Relaxed point defects in V2W10N13 (I4/mmm)

Each is one defect in a periodic cell, named by the atoms that it adds and removes. Nearby atoms may have rearranged, and its site needn't be the most stable one. Unless it was free, the lattice is the bulk crystal's, which may come from another functional.

One N vacancy (N51V8W40), relaxed in r2SCAN:
99
Lattice="0.0063 8.1979 0 -8.1916 8.1916 0 -14.3322 18.4343 16.3324" pbc="T T T"
N 0 0 0
W 0.003 2.049 -0.001
N -4.096 4.096 0
N 0.003 4.099 0
W 0.006 6.149 -0.001
W -6.142 8.194 -0.001
N -4.092 8.195 0
W -2.043 8.197 -0.001
N -2.044 4.097 2.048
N -4.094 6.148 2.048
W -2.046 6.146 2.049
W -6.141 10.243 2.049
N -4.092 10.241 2.05
W -2.042 10.246 2.048
N -6.142 12.292 2.05
W -6.137 14.341 2.048
N -6.145 8.193 2.055
N -2.042 8.196 2.053
N -8.191 10.239 2.055
N -8.188 14.342 2.053
W -4.092 6.144 4.11
W -6.141 8.19 4.117
N -4.093 8.194 4.101
W -8.193 10.242 4.117
W -4.091 10.244 4.111
W -10.239 12.291 4.11
N -8.189 12.29 4.101
W -6.139 12.292 4.111
N -4.09 12.293 4.095
W -8.187 14.339 4.116
W -10.236 16.388 4.117
N -8.186 16.389 4.11
W -6.141 10.242 6.089
N -10.235 12.292 6.14
N -6.142 12.288 6.14
N -12.283 14.34 6.14
W -10.237 14.337 6.09
W -6.132 14.335 6.091
N -12.287 18.433 6.14
W -10.24 18.443 6.091
N -6.148 8.19 6.163
N -8.194 10.235 6.163
N -8.184 14.346 6.163
N -10.229 16.391 6.163
V -8.197 10.362 8.146
V -8.18 14.219 8.146
V -14.212 16.378 8.146
V -10.356 16.395 8.146
N -8.189 12.29 8.205
N -10.21 14.365 8.154
N -12.284 16.386 8.205
N -14.36 18.407 8.153
N -10.217 18.422 8.152
V -12.297 18.451 8.163
V -14.315 20.469 8.163
N -12.281 20.486 8.184
V -10.247 20.499 8.165
N -14.345 22.549 8.152
V -12.268 22.519 8.164
N -10.228 16.391 10.166
N -12.285 18.439 10.192
N -14.328 20.481 10.192
N -10.234 20.491 10.191
N -16.376 22.539 10.166
N -12.276 22.533 10.191
W -16.376 24.583 10.169
N -14.333 24.582 10.167
N -16.376 26.625 10.167
W -12.283 16.388 10.271
W -16.378 20.483 10.271
W -12.281 20.485 10.258
N -14.335 18.432 12.234
W -12.283 18.428 12.215
W -14.339 20.484 12.216
N -18.424 22.534 12.233
W -16.378 22.541 12.209
N -14.33 22.535 12.233
W -12.279 22.544 12.213
W -18.417 24.58 12.209
W -14.336 24.583 12.21
N -18.423 26.628 12.233
W -16.375 26.622 12.21
W -18.414 28.679 12.212
W -16.38 20.482 14.282
N -14.33 20.484 14.284
N -16.378 22.532 14.277
W -20.476 24.578 14.282
N -18.426 24.581 14.277
W -16.377 24.581 14.281
N -14.327 24.583 14.278
N -20.474 26.628 14.284
N -16.375 26.631 14.278
W -20.472 28.678 14.289
N -18.423 28.68 14.282
N -20.47 30.727 14.282
W -16.378 22.531 16.328
W -18.427 24.58 16.328
W -18.424 28.678 16.33
W -20.472 30.726 16.33
